Relaxed structures from a DFT study of these cases, among others:
- tricarbonyl(trimethylenemethane)ruthenium adsorbed on a full inhibitor layer of ethanol (bound by EtOH → C2H5O* + ½ H2; 5.7 per nm²) on bare Ru(0001)
- the reaction Ru(tmm)(CO)3 → C7H5O3Ru* + H* (by C-H scission; Ru(tmm)(CO)3 = tricarbonyl(trimethylenemethane)ruthenium) at a full inhibitor layer of ethanol (bound by EtOH → C2H5O* + ½ H2; 5.7 per nm²) on bare Ru(0001)
- the reaction Ru(tmm)(CO)3 → Ru(tmm)(CO)2* + CO* (Ru(tmm)(CO)3 = tricarbonyl(trimethylenemethane)ruthenium) at a full inhibitor layer of ethanol (bound by EtOH → C2H5O* + ½ H2; 5.7 per nm²) on bare Ru(0001)
- the reaction [C2H5O]* + Ru(tmm)(CO)3 → [C2H5O]Ru(tmm)(CO)2* + CO (Ru(tmm)(CO)3 = tricarbonyl(trimethylenemethane)ruthenium) at a full inhibitor layer of ethanol (bound by EtOH → C2H5O* + ½ H2; 5.7 per nm²) on bare Ru(0001)
- tricarbonyl(trimethylenemethane)ruthenium adsorbed on a full inhibitor layer of ethanol (bound by EtOH → C2H5O* + ½ H2; 5.7 per nm²), less one molecule per cell, on bare Ru(0001)
- the reaction [C2H5O]* + Ru(tmm)(CO)3 → [C2H5O]Ru(tmm)(CO)2* + CO (Ru(tmm)(CO)3 = tricarbonyl(trimethylenemethane)ruthenium) at a full inhibitor layer of ethanol (bound by EtOH → C2H5O* + ½ H2; 5.7 per nm²), less one molecule per cell, on bare Ru(0001)
- the reaction Ru(tmm)(CO)3 → Ru(tmm)(CO)2* + CO* (Ru(tmm)(CO)3 = tricarbonyl(trimethylenemethane)ruthenium) at a full inhibitor layer of ethanol (bound by EtOH → C2H5O* + ½ H2; 5.7 per nm²), less one molecule per cell, on bare Ru(0001)
- the reaction Ru(tmm)(CO)3 → Ru(tmm)(CO)3* (between the inhibitors; Ru(tmm)(CO)3 = tricarbonyl(trimethylenemethane)ruthenium) at a full inhibitor layer of ethanol (bound by EtOH → C2H5O* + ½ H2; 5.7 per nm²), less one molecule per cell, on bare Ru(0001)

They can include metastable forms and reference structures, such as a clean host or a free molecule. Learned potentials proposed many of the starting structures, and made any amorphous part.

A slab (C25H51O12Ru101), relaxed in r2SCAN+rVV10 with the first 50 atoms held:
189
Lattice="13.485 0 0 -6.7425 11.6784 0 0 0 30" pbc="T T F"
Ru 0 1.557 6
Ru 2.697 1.557 6
Ru 5.394 1.557 6
Ru 8.091 1.557 6
Ru 10.788 1.557 6
Ru -1.349 3.893 6
Ru 1.348 3.893 6
Ru 4.045 3.893 6
Ru 6.742 3.893 6
Ru 9.439 3.893 6
Ru -2.697 6.229 6
Ru 0 6.229 6
Ru 2.697 6.229 6
Ru 5.394 6.229 6
Ru 8.091 6.229 6
Ru -4.046 8.564 6
Ru -1.349 8.564 6
Ru 1.348 8.564 6
Ru 4.045 8.564 6
Ru 6.742 8.564 6
Ru -5.394 10.9 6
Ru -2.697 10.9 6
Ru 0 10.9 6
Ru 2.697 10.9 6
Ru 5.394 10.9 6
Ru 1.348 0.779 8.126
Ru 4.045 0.779 8.126
Ru 6.742 0.779 8.126
Ru 9.439 0.779 8.126
Ru 12.136 0.779 8.126
Ru 0 3.114 8.126
Ru 2.697 3.114 8.126
Ru 5.394 3.114 8.126
Ru 8.091 3.114 8.126
Ru 10.788 3.114 8.126
Ru -1.349 5.45 8.126
Ru 1.348 5.45 8.126
Ru 4.045 5.45 8.126
Ru 6.742 5.45 8.126
Ru 9.439 5.45 8.126
Ru -2.697 7.786 8.126
Ru 0 7.786 8.126
Ru 2.697 7.786 8.126
Ru 5.394 7.786 8.126
Ru 8.091 7.786 8.126
Ru -4.046 10.121 8.126
Ru -1.349 10.121 8.126
Ru 1.348 10.121 8.126
Ru 4.045 10.121 8.126
Ru 6.742 10.121 8.126
Ru 2.682 1.548 10.231
Ru 5.409 1.549 10.236
Ru 0.017 1.563 10.243
Ru -1.343 3.906 10.242
Ru 4.054 3.895 10.216
Ru 6.741 3.882 10.247
Ru 8.101 6.247 10.238
Ru 6.748 8.561 10.226
Ru -2.692 10.903 10.244
Ru 0 10.894 10.247
Ru 2.714 10.893 10.244
Ru 8.094 1.572 10.256
Ru 10.778 1.56 10.258
Ru 1.354 3.901 10.264
Ru 9.443 3.88 10.256
Ru -2.697 6.231 10.262
Ru -0.001 6.224 10.251
Ru 2.701 6.226 10.253
Ru 5.381 6.218 10.265
Ru -4.029 8.553 10.262
Ru -1.356 8.563 10.262
Ru 1.357 8.575 10.255
Ru 4.039 8.568 10.269
Ru -5.394 10.91 10.277
Ru 5.388 10.902 10.292
Ru 6.781 0.749 12.307
Ru 1.348 0.776 12.338
Ru 4.059 0.82 12.278
Ru 9.395 0.776 12.299
Ru 12.144 0.823 12.287
Ru -0.058 3.118 12.281
Ru 2.727 3.105 12.276
Ru 5.347 3.065 12.311
Ru 10.834 3.11 12.32
Ru 8.097 3.166 12.334
Ru 1.327 5.443 12.318
Ru 6.807 5.405 12.307
Ru -1.371 5.513 12.303
Ru 9.409 5.455 12.269
Ru 0.041 7.808 12.265
Ru 5.463 7.813 12.28
Ru 8.052 7.793 12.301
Ru -3.998 10.114 12.284
Ru -1.378 10.124 12.304
Ru 6.762 10.085 12.29
Ru 1.342 10.155 12.3
Ru 4.006 5.496 12.392
Ru 2.681 7.762 12.351
Ru 4.07 10.146 12.384
Ru -2.66 7.76 12.489
H 5.347 4.682 13.261
O 4.044 2.309 13.826
O -1.266 2.556 13.933
O 6.783 8.433 13.907
O -2.677 9.42 13.877
O 1.352 11.65 13.856
O 7.888 4.61 13.975
C 3.67 6.641 14.036
O -1.851 6.522 14.09
O 1.168 0.874 14.3
H 1.502 4.954 14.389
O 4.127 10.176 14.369
H 4.466 7.208 14.517
C 2.36 7 14.561
C 1.327 5.99 14.745
H 10.589 4.899 14.845
H 2.99 0.177 14.922
H 11.773 0.282 14.908
H 0.302 6.299 14.905
H -5.029 10.656 14.881
H -0.663 4.179 15.034
H -3.678 6.459 15.044
H 6.073 10.559 14.964
C 1.92 0.034 15.124
C -2.707 5.953 15.091
H -0.48 10.017 15.121
H 9.951 1.304 15.228
C 4.076 2.502 15.234
C -0.728 3.094 15.156
H 6.839 3.348 15.212
C 7.183 4.383 15.207
H 6.281 5.004 15.223
H 6.448 6.901 15.215
C 6.539 7.991 15.243
C 5.04 10.889 15.162
C 8.25 0.012 15.275
H 8.409 2.144 15.29
H 0.285 2.69 15.252
H -0.683 8.269 15.287
C -2.503 9.372 15.29
H 6.027 1.636 15.376
H 4.335 3.553 15.406
C 2.242 8.091 15.505
H 5.572 8.403 15.546
H 3.036 8.828 15.491
H 3.063 2.338 15.601
C -1.046 9.236 15.632
H 2.084 10.809 15.559
C 8.954 1.279 15.669
H -3.081 8.532 15.675
H 1.251 8.482 15.682
H -2.922 10.286 15.715
H 0.518 11.631 15.734
H 4.739 0.537 15.85
C 5.069 1.576 15.895
H 8.579 8.021 15.893
C 7.608 8.392 16.224
H 10.926 3.138 16.307
H 7.665 9.471 16.343
C -1.543 2.749 16.378
H 8.942 4.073 16.419
C 8.029 4.669 16.423
H 11.892 1.673 16.536
H -1.119 5.615 16.525
H 8.3 5.723 16.481
C -2.108 6.072 16.479
C 1.614 0.303 16.587
Ru 2.597 6.229 16.587
C 4.711 10.697 16.638
H -0.882 9.317 16.711
H 0.559 0.119 16.792
H 9.041 1.363 16.756
H -2.014 7.107 16.801
H 1.83 1.337 16.857
H 5.212 1.851 16.942
H 4.733 9.642 16.916
H 3.721 11.085 16.877
H -2.745 5.554 17.199
H 7.382 7.952 17.198
H -4.535 11.332 17.237
H -1.066 3.197 17.255
C 2.786 4.445 17.274
H 7.46 4.417 17.322
H 5.432 11.216 17.272
C 4.094 6.833 17.597
C 1.269 6.744 17.799
O 2.833 3.463 17.872
O 4.975 7.204 18.234
O 0.501 7.104 18.573

A slab (C18H45O9Ru100), relaxed in r2SCAN+rVV10 with the first 50 atoms held:
172
Lattice="13.485 0 0 -6.7425 11.6784 0 0 0 25" pbc="T T F"
Ru 0 1.557 6
Ru 2.697 1.557 6
Ru 5.394 1.557 6
Ru 8.091 1.557 6
Ru 10.788 1.557 6
Ru -1.349 3.893 6
Ru 1.348 3.893 6
Ru 4.045 3.893 6
Ru 6.742 3.893 6
Ru 9.439 3.893 6
Ru -2.697 6.229 6
Ru 0 6.229 6
Ru 2.697 6.229 6
Ru 5.394 6.229 6
Ru 8.091 6.229 6
Ru -4.046 8.564 6
Ru -1.349 8.564 6
Ru 1.348 8.564 6
Ru 4.045 8.564 6
Ru 6.742 8.564 6
Ru -5.394 10.9 6
Ru -2.697 10.9 6
Ru 0 10.9 6
Ru 2.697 10.9 6
Ru 5.394 10.9 6
Ru 1.348 0.779 8.126
Ru 4.045 0.779 8.126
Ru 6.742 0.779 8.126
Ru 9.439 0.779 8.126
Ru 12.136 0.779 8.126
Ru 0 3.114 8.126
Ru 2.697 3.114 8.126
Ru 5.394 3.114 8.126
Ru 8.091 3.114 8.126
Ru 10.788 3.114 8.126
Ru -1.349 5.45 8.126
Ru 1.348 5.45 8.126
Ru 4.045 5.45 8.126
Ru 6.742 5.45 8.126
Ru 9.439 5.45 8.126
Ru -2.697 7.786 8.126
Ru 0 7.786 8.126
Ru 2.697 7.786 8.126
Ru 5.394 7.786 8.126
Ru 8.091 7.786 8.126
Ru -4.046 10.121 8.126
Ru -1.349 10.121 8.126
Ru 1.348 10.121 8.126
Ru 4.045 10.121 8.126
Ru 6.742 10.121 8.126
Ru 2.682 1.549 10.237
Ru 0.017 1.562 10.244
Ru 5.399 1.553 10.246
Ru -1.338 3.905 10.249
Ru 4.047 3.906 10.238
Ru 6.74 3.88 10.247
Ru 8.095 6.248 10.24
Ru -1.355 8.562 10.25
Ru 6.747 8.558 10.219
Ru 0 10.895 10.237
Ru 2.711 10.895 10.245
Ru 8.093 1.572 10.256
Ru 10.776 1.557 10.263
Ru 1.349 3.9 10.25
Ru 9.443 3.878 10.259
Ru -2.688 6.233 10.26
Ru 0.001 6.222 10.259
Ru 2.694 6.23 10.257
Ru 5.38 6.228 10.251
Ru -4.029 8.551 10.27
Ru 1.358 8.563 10.26
Ru 4.045 8.57 10.26
Ru -5.393 10.904 10.286
Ru -2.693 10.91 10.252
Ru 5.388 10.899 10.292
Ru 6.773 0.738 12.302
Ru 1.343 0.757 12.347
Ru 4.051 0.818 12.301
Ru 9.388 0.778 12.305
Ru 12.141 0.821 12.295
Ru -0.042 3.131 12.292
Ru 2.738 3.12 12.29
Ru 5.34 3.096 12.295
Ru 10.836 3.104 12.323
Ru 8.079 3.18 12.331
Ru 6.76 5.394 12.286
Ru -1.351 5.501 12.323
Ru 1.373 5.454 12.299
Ru 4.021 5.488 12.294
Ru 9.418 5.463 12.255
Ru 0.078 7.779 12.287
Ru 2.701 7.751 12.301
Ru 5.419 7.767 12.299
Ru 8.041 7.78 12.309
Ru -3.995 10.108 12.296
Ru -1.375 10.116 12.294
Ru 1.335 10.14 12.295
Ru 6.747 10.074 12.295
Ru 4.046 10.121 12.372
Ru -2.654 7.756 12.492
O 1.31 11.637 13.843
O 4.015 2.397 13.881
O -1.263 2.535 13.925
O 6.701 8.349 13.89
O -2.574 9.406 13.886
O 7.749 4.56 13.978
O -1.965 6.466 14.086
O 1.126 0.755 14.309
O 3.953 10.07 14.348
H 10.492 4.821 14.814
H 2.962 0.089 14.939
H -5.035 10.538 14.886
H 11.664 0.111 14.966
H 9.657 6.364 14.973
H -0.157 9.59 14.974
H 5.907 10.35 14.969
H 6.767 3.146 15.088
H -0.656 4.122 15.077
C -2.844 5.884 15.054
H 6.486 6.72 15.099
C -4.851 11.6 15.129
C 3.761 2.733 15.247
C -0.757 3.035 15.176
C 7.014 4.208 15.152
H 6.06 4.749 15.154
C 6.435 7.807 15.19
C 4.887 10.709 15.177
H 8.431 2.08 15.313
H 0.24 2.603 15.298
H -0.684 7.931 15.265
C -2.268 9.403 15.278
C 1.329 11.652 15.271
H 9.881 1.093 15.387
H 2.691 2.578 15.423
H 3.966 3.803 15.362
H 5.407 8.077 15.448
C -0.846 8.97 15.55
H 7.035 0 15.623
H -2.426 10.423 15.644
H 1.796 10.719 15.6
C 8.852 1.169 15.738
H -2.996 8.753 15.775
H 5.645 1.931 15.939
H 8.441 8.087 15.909
H 4.268 0.874 16.241
C 4.591 1.914 16.213
H 10.836 3.051 16.221
C 7.417 8.302 16.224
C 11.853 2.677 16.352
H 8.754 3.982 16.403
C 7.797 4.505 16.409
H 7.322 9.374 16.388
H 11.81 1.598 16.503
H 7.99 5.574 16.51
H -1.265 5.671 16.513
C -2.294 6.032 16.46
C 1.566 0.177 16.59
H -0.615 9.088 16.613
C 4.541 10.466 16.638
H 0.501 0.021 16.77
H 8.85 1.25 16.829
H -2.307 7.068 16.794
H 4.454 9.396 16.839
H 1.805 1.205 16.873
H 3.593 10.935 16.902
H 4.495 2.325 17.222
H -2.899 5.445 17.154
H 7.235 7.795 17.175
H -4.612 11.18 17.239
H -1.216 3.129 17.257
H 7.232 4.172 17.285
H 5.312 10.875 17.296

A slab (C23H46O11Ru101), relaxed in r2SCAN+rVV10 with the first 50 atoms held:
181
Lattice="13.485 0 0 -6.7425 11.6784 0 0 0 27.5" pbc="T T F"
Ru 0 1.557 6
Ru 2.697 1.557 6
Ru 5.394 1.557 6
Ru 8.091 1.557 6
Ru 10.788 1.557 6
Ru -1.349 3.893 6
Ru 1.348 3.893 6
Ru 4.045 3.893 6
Ru 6.742 3.893 6
Ru 9.439 3.893 6
Ru -2.697 6.229 6
Ru 0 6.229 6
Ru 2.697 6.229 6
Ru 5.394 6.229 6
Ru 8.091 6.229 6
Ru -4.046 8.564 6
Ru -1.349 8.564 6
Ru 1.348 8.564 6
Ru 4.045 8.564 6
Ru 6.742 8.564 6
Ru -5.394 10.9 6
Ru -2.697 10.9 6
Ru 0 10.9 6
Ru 2.697 10.9 6
Ru 5.394 10.9 6
Ru 1.348 0.779 8.126
Ru 4.045 0.779 8.126
Ru 6.742 0.779 8.126
Ru 9.439 0.779 8.126
Ru 12.136 0.779 8.126
Ru 0 3.114 8.126
Ru 2.697 3.114 8.126
Ru 5.394 3.114 8.126
Ru 8.091 3.114 8.126
Ru 10.788 3.114 8.126
Ru -1.349 5.45 8.126
Ru 1.348 5.45 8.126
Ru 4.045 5.45 8.126
Ru 6.742 5.45 8.126
Ru 9.439 5.45 8.126
Ru -2.697 7.786 8.126
Ru 0 7.786 8.126
Ru 2.697 7.786 8.126
Ru 5.394 7.786 8.126
Ru 8.091 7.786 8.126
Ru -4.046 10.121 8.126
Ru -1.349 10.121 8.126
Ru 1.348 10.121 8.126
Ru 4.045 10.121 8.126
Ru 6.742 10.121 8.126
Ru 0.02 1.551 10.239
Ru 2.683 1.55 10.242
Ru 10.776 1.555 10.247
Ru -1.355 3.905 10.248
Ru 4.054 3.905 10.242
Ru 0.004 6.227 10.226
Ru 8.095 6.237 10.243
Ru -4.055 8.556 10.238
Ru -1.33 8.564 10.248
Ru -2.693 10.907 10.25
Ru -0.005 10.898 10.246
Ru 2.717 10.887 10.247
Ru 5.405 1.554 10.254
Ru 8.088 1.569 10.259
Ru 1.353 3.901 10.278
Ru 6.736 3.885 10.255
Ru 9.438 3.888 10.254
Ru -2.696 6.216 10.276
Ru 2.7 6.221 10.269
Ru 5.391 6.225 10.27
Ru 1.344 8.563 10.265
Ru 4.054 8.575 10.258
Ru 6.744 8.559 10.26
Ru -5.391 10.908 10.268
Ru 5.387 10.888 10.273
Ru 6.776 0.749 12.313
Ru 4.049 0.825 12.296
Ru 9.394 0.765 12.303
Ru 12.115 0.821 12.274
Ru -0.028 3.085 12.29
Ru 2.741 3.107 12.293
Ru 5.349 3.1 12.318
Ru 10.832 3.093 12.313
Ru 8.092 3.153 12.32
Ru 6.773 5.449 12.322
Ru 9.42 5.43 12.306
Ru -1.328 5.47 12.311
Ru 1.346 5.458 12.329
Ru 4.039 5.474 12.302
Ru 5.414 7.746 12.3
Ru -2.72 7.814 12.29
Ru 0.019 7.758 12.319
Ru 2.732 7.782 12.302
Ru 8.066 7.784 12.295
Ru -4.01 10.082 12.289
Ru -1.383 10.087 12.31
Ru 1.323 10.144 12.291
Ru 6.766 10.093 12.303
Ru 1.34 0.745 12.358
Ru 4.054 10.094 12.37
O -0.035 6.203 13.845
O -1.337 2.362 13.854
O 3.997 2.372 13.878
O 8.113 4.693 13.871
O -2.68 9.323 13.852
O 1.342 11.642 13.851
H 7.286 10.271 14.336
O 1.304 0.544 14.35
H 2.925 8.276 14.378
O 4.046 10.039 14.369
H 5.344 7.673 14.704
H 6.108 11.567 14.684
C -6.328 11.285 14.854
C 3.599 8.911 15.033
H 2.957 4.553 15.076
H 9.424 6.601 15.238
H 6.455 1.434 15.34
C -1.285 2.434 15.275
C 3.749 2.563 15.273
H 4.707 4.494 15.34
C 8.242 4.809 15.282
C -0.155 6.109 15.263
H 7.678 6.889 15.34
C -2.603 9.396 15.271
H -1.593 11.281 15.264
C 1.254 11.625 15.273
H 8.084 2.083 15.448
H -3.354 11.406 15.362
H 11.151 0.565 15.544
H 2.782 2.098 15.493
H 0.035 5.066 15.536
H -1.193 6.355 15.522
C 4.725 8.033 15.543
H 10.129 2.005 15.629
H -0.288 2.099 15.579
H -1.399 3.488 15.555
C 3.753 4.034 15.62
H 9.08 4.172 15.59
H 0.663 8.062 15.626
H -1.733 8.81 15.588
H 0.603 10.788 15.556
H 7.326 4.418 15.742
C 8.492 6.244 15.687
H 1.845 6.746 15.706
H -3.503 8.922 15.682
C -2.488 10.836 15.706
H 2.258 11.429 15.662
C 7.445 1.26 15.769
H 4.526 2.031 15.831
C 11.106 1.599 15.896
H 2.94 9.207 15.869
C 0.82 7.03 15.951
H 4.338 7.153 16.066
H 5.375 8.595 16.216
C -6.107 11.041 16.339
H -5.136 10.582 16.53
H 3.593 4.171 16.694
H 6.595 10.392 16.736
H 8.564 6.327 16.776
H -2.419 10.908 16.796
H 0.597 0.318 16.869
H 7.375 1.272 16.859
H 11.198 1.603 16.986
H 0.693 6.977 17.036
O 0.478 3.632 17.774
O -2.168 7.565 17.917
O 9.22 3.437 18.167
C -0.42 4.106 18.3
C -2.037 6.535 18.398
C 10.153 3.976 18.552
Ru -1.836 4.88 19.333
H 0.473 5.204 20.981
C -0.507 5.664 20.956
H -0.636 3.002 21.118
C -1.591 3.512 21.091
H -0.529 6.742 21.057
C -2.905 5.533 21.188
H 11.023 2.903 21.296
H -2.981 6.608 21.294
C -1.636 4.907 21.401
H 9.679 4.969 21.396

A slab (C23H46O11Ru101), relaxed in r2SCAN+rVV10 with the first 50 atoms held:
181
Lattice="13.485 0 0 -6.7425 11.6784 0 0 0 27.5" pbc="T T F"
Ru 0 1.557 6
Ru 2.697 1.557 6
Ru 5.394 1.557 6
Ru 8.091 1.557 6
Ru 10.788 1.557 6
Ru -1.349 3.893 6
Ru 1.348 3.893 6
Ru 4.045 3.893 6
Ru 6.742 3.893 6
Ru 9.439 3.893 6
Ru -2.697 6.229 6
Ru 0 6.229 6
Ru 2.697 6.229 6
Ru 5.394 6.229 6
Ru 8.091 6.229 6
Ru -4.046 8.564 6
Ru -1.349 8.564 6
Ru 1.348 8.564 6
Ru 4.045 8.564 6
Ru 6.742 8.564 6
Ru -5.394 10.9 6
Ru -2.697 10.9 6
Ru 0 10.9 6
Ru 2.697 10.9 6
Ru 5.394 10.9 6
Ru 1.348 0.779 8.126
Ru 4.045 0.779 8.126
Ru 6.742 0.779 8.126
Ru 9.439 0.779 8.126
Ru 12.136 0.779 8.126
Ru 0 3.114 8.126
Ru 2.697 3.114 8.126
Ru 5.394 3.114 8.126
Ru 8.091 3.114 8.126
Ru 10.788 3.114 8.126
Ru -1.349 5.45 8.126
Ru 1.348 5.45 8.126
Ru 4.045 5.45 8.126
Ru 6.742 5.45 8.126
Ru 9.439 5.45 8.126
Ru -2.697 7.786 8.126
Ru 0 7.786 8.126
Ru 2.697 7.786 8.126
Ru 5.394 7.786 8.126
Ru 8.091 7.786 8.126
Ru -4.046 10.121 8.126
Ru -1.349 10.121 8.126
Ru 1.348 10.121 8.126
Ru 4.045 10.121 8.126
Ru 6.742 10.121 8.126
Ru 0.017 1.547 10.241
Ru 2.68 1.551 10.244
Ru 4.052 3.898 10.246
Ru 0.001 6.223 10.225
Ru 8.098 6.235 10.243
Ru -4.058 8.556 10.242
Ru -1.33 8.565 10.249
Ru 4.05 8.567 10.218
Ru -0.008 10.901 10.245
Ru 2.715 10.9 10.245
Ru 5.406 1.554 10.255
Ru 8.087 1.569 10.263
Ru 10.778 1.558 10.253
Ru -1.355 3.905 10.25
Ru 1.355 3.9 10.274
Ru 6.734 3.887 10.255
Ru 9.441 3.887 10.257
Ru -2.695 6.213 10.278
Ru 2.697 6.224 10.269
Ru 5.395 6.231 10.274
Ru 6.744 8.549 10.269
Ru 1.344 8.558 10.277
Ru -5.386 10.911 10.263
Ru -2.693 10.905 10.251
Ru 5.386 10.9 10.272
Ru 6.78 0.749 12.318
Ru 9.407 0.748 12.314
Ru 4.049 0.823 12.294
Ru 12.103 0.807 12.29
Ru -0.026 3.079 12.284
Ru 2.732 3.106 12.297
Ru 5.351 3.099 12.321
Ru 10.834 3.098 12.318
Ru 8.082 3.155 12.317
Ru 4.039 5.44 12.298
Ru 6.776 5.445 12.314
Ru 9.426 5.428 12.31
Ru -1.333 5.464 12.317
Ru 1.352 5.458 12.327
Ru -2.718 7.813 12.289
Ru 0.019 7.75 12.316
Ru 2.741 7.803 12.31
Ru 5.398 7.787 12.336
Ru 8.062 7.782 12.298
Ru -4.009 10.08 12.291
Ru -1.384 10.086 12.313
Ru 4.056 10.094 12.31
Ru 6.778 10.103 12.295
Ru 1.321 10.151 12.289
Ru 1.335 0.74 12.368
O -0.019 6.212 13.841
O -1.314 2.376 13.858
O 3.996 2.356 13.88
O 8.1 4.71 13.873
O 4.078 8.636 13.855
O -2.679 9.317 13.861
O 1.344 11.641 13.871
H 7.234 10.261 14.31
O 1.292 0.517 14.374
H 6.1 11.577 14.749
C -6.335 11.261 14.872
H 2.918 4.507 15.082
H 7.923 7.045 15.124
H 6.466 1.484 15.216
C -1.189 2.499 15.268
C 3.736 2.528 15.274
C 8.086 4.904 15.278
C -0.046 6.255 15.266
H 9.579 6.45 15.325
C 4.164 8.82 15.267
C -2.623 9.397 15.279
H -1.601 11.277 15.276
H -3.361 11.411 15.342
C 1.203 11.617 15.286
H 4.668 4.462 15.357
H 1.935 7.041 15.435
H 0.674 8.276 15.369
H 4.803 9.691 15.45
H 2.776 2.045 15.484
H -0.211 2.091 15.545
H -1.206 3.566 15.513
H 5.725 7.376 15.542
H 0.538 10.782 15.541
H 8.079 2.065 15.612
C 3.717 3.995 15.631
H 7.068 4.71 15.634
H 0.214 5.257 15.636
C 8.542 6.3 15.639
H -1.075 6.479 15.573
H -1.761 8.807 15.616
H 3.158 9.054 15.636
H 11.12 0.734 15.65
H 10.212 2.248 15.738
H 8.755 4.159 15.729
H 4.098 6.718 15.725
H -3.533 8.932 15.677
C -2.505 10.839 15.707
H 2.185 11.416 15.727
C 7.375 1.248 15.777
H 4.52 2.006 15.834
C 0.927 7.29 15.772
C 4.726 7.586 15.931
C 11.171 1.778 15.971
C -6.07 10.936 16.336
H -5.076 10.51 16.471
H 3.559 4.128 16.705
H 8.465 6.465 16.718
H 6.676 10.223 16.71
H 7.131 1.19 16.841
H -2.456 10.923 16.797
H 0.607 0.173 16.931
H 0.917 7.333 16.865
H 4.786 7.727 17.013
H 11.326 1.802 17.052
O -2.583 4.785 17.494
O 6.279 3.915 17.999
C 10.146 4.257 18.171
C 7.299 3.734 18.485
O 9.323 0.519 18.605
C 9.185 1.623 18.872
Ru 8.944 3.441 19.419
H 9.592 5.925 20.67
C 8.794 5.204 20.794
H 7.793 5.609 20.876
H -2.272 4.096 21.024
C 10.378 3.416 21.139
C 8.017 3.004 21.409
C 9.085 3.955 21.427
H 10.62 2.422 21.493
H 6.999 3.361 21.506
H 8.206 2 21.77

A slab (C16H40O8Ru100), relaxed in r2SCAN+rVV10 with the first 50 atoms held:
164
Lattice="13.485 0 0 -6.7425 11.6784 0 0 0 25" pbc="T T F"
Ru 0 1.557 6
Ru 2.697 1.557 6
Ru 5.394 1.557 6
Ru 8.091 1.557 6
Ru 10.788 1.557 6
Ru -1.349 3.893 6
Ru 1.348 3.893 6
Ru 4.045 3.893 6
Ru 6.742 3.893 6
Ru 9.439 3.893 6
Ru -2.697 6.229 6
Ru 0 6.229 6
Ru 2.697 6.229 6
Ru 5.394 6.229 6
Ru 8.091 6.229 6
Ru -4.046 8.564 6
Ru -1.349 8.564 6
Ru 1.348 8.564 6
Ru 4.045 8.564 6
Ru 6.742 8.564 6
Ru -5.394 10.9 6
Ru -2.697 10.9 6
Ru 0 10.9 6
Ru 2.697 10.9 6
Ru 5.394 10.9 6
Ru 1.348 0.779 8.126
Ru 4.045 0.779 8.126
Ru 6.742 0.779 8.126
Ru 9.439 0.779 8.126
Ru 12.136 0.779 8.126
Ru 0 3.114 8.126
Ru 2.697 3.114 8.126
Ru 5.394 3.114 8.126
Ru 8.091 3.114 8.126
Ru 10.788 3.114 8.126
Ru -1.349 5.45 8.126
Ru 1.348 5.45 8.126
Ru 4.045 5.45 8.126
Ru 6.742 5.45 8.126
Ru 9.439 5.45 8.126
Ru -2.697 7.786 8.126
Ru 0 7.786 8.126
Ru 2.697 7.786 8.126
Ru 5.394 7.786 8.126
Ru 8.091 7.786 8.126
Ru -4.046 10.121 8.126
Ru -1.349 10.121 8.126
Ru 1.348 10.121 8.126
Ru 4.045 10.121 8.126
Ru 6.742 10.121 8.126
Ru 0.017 1.548 10.241
Ru 2.681 1.551 10.243
Ru 4.053 3.9 10.246
Ru 0 6.223 10.224
Ru 8.098 6.235 10.244
Ru -4.058 8.557 10.242
Ru -1.33 8.565 10.249
Ru 4.05 8.567 10.218
Ru -0.008 10.901 10.245
Ru 2.715 10.9 10.245
Ru 5.406 1.554 10.254
Ru 8.087 1.57 10.263
Ru 10.778 1.557 10.252
Ru -1.354 3.905 10.25
Ru 1.354 3.899 10.274
Ru 6.735 3.887 10.257
Ru 9.44 3.887 10.256
Ru -2.695 6.214 10.278
Ru 2.699 6.224 10.268
Ru 5.398 6.23 10.277
Ru 1.344 8.558 10.277
Ru 6.745 8.55 10.27
Ru -5.386 10.912 10.264
Ru -2.693 10.905 10.25
Ru 5.386 10.901 10.272
Ru 6.778 0.75 12.317
Ru 9.405 0.747 12.315
Ru 4.049 0.822 12.293
Ru 12.103 0.805 12.29
Ru -0.026 3.082 12.286
Ru 2.735 3.107 12.296
Ru 5.352 3.099 12.32
Ru 10.837 3.094 12.315
Ru 8.086 3.156 12.318
Ru 4.039 5.44 12.299
Ru 6.776 5.446 12.319
Ru 9.424 5.424 12.307
Ru -1.332 5.464 12.316
Ru 1.352 5.457 12.325
Ru -2.718 7.814 12.288
Ru 0.02 7.75 12.316
Ru 2.741 7.803 12.31
Ru 5.397 7.789 12.336
Ru 8.061 7.783 12.298
Ru -4.011 10.08 12.292
Ru -1.385 10.085 12.313
Ru 1.32 10.149 12.289
Ru 4.055 10.094 12.31
Ru 6.779 10.104 12.297
Ru 1.335 0.746 12.367
O -0.009 6.203 13.842
O -1.322 2.386 13.862
O 3.997 2.359 13.878
O 8.124 4.704 13.885
O 4.084 8.637 13.856
O -2.678 9.317 13.86
O 1.339 11.64 13.868
H 7.218 10.307 14.337
O 1.296 0.553 14.372
H 6.102 11.637 14.764
C -6.337 11.312 14.888
H 3.089 4.581 15.082
H 9.679 6.471 15.194
H 8.003 7.031 15.177
H 6.418 1.443 15.301
C -1.29 2.548 15.273
C 3.748 2.544 15.272
C 8.23 4.891 15.289
C 0.017 6.208 15.267
C 4.205 8.828 15.265
C -2.614 9.4 15.277
H -1.586 11.273 15.261
H -3.345 11.416 15.339
C 1.234 11.653 15.286
H 8.035 2.116 15.417
H 4.827 4.402 15.365
H 2.002 6.993 15.369
H 0.739 8.226 15.411
H 4.842 9.706 15.424
H 2.754 2.132 15.48
H 10.109 2.133 15.475
H -1.371 3.621 15.483
H 5.782 7.394 15.49
H -0.316 2.192 15.628
C 3.842 4.007 15.634
H 0.29 5.199 15.598
C 8.686 6.295 15.616
H -0.999 6.428 15.619
H -1.752 8.807 15.61
H 0.592 10.815 15.587
H 11.142 0.725 15.725
C 7.403 1.292 15.749
H 8.955 4.162 15.674
H 7.254 4.671 15.739
H -3.524 8.94 15.682
H 3.207 9.054 15.659
C -2.488 10.842 15.7
H 2.234 11.483 15.701
H 4.486 1.96 15.831
H 4.166 6.731 15.75
C 1.012 7.227 15.765
C 11.051 1.797 15.912
C 4.799 7.604 15.918
C -6.066 11.015 16.356
H -5.083 10.565 16.493
H 3.684 4.151 16.707
H 8.719 6.447 16.699
H 7.313 1.321 16.839
H 6.665 10.333 16.756
H -2.431 10.929 16.79
H 0.642 0.267 16.928
H 1.053 7.228 16.857
H 11.028 1.965 16.992
H 4.903 7.758 16.996
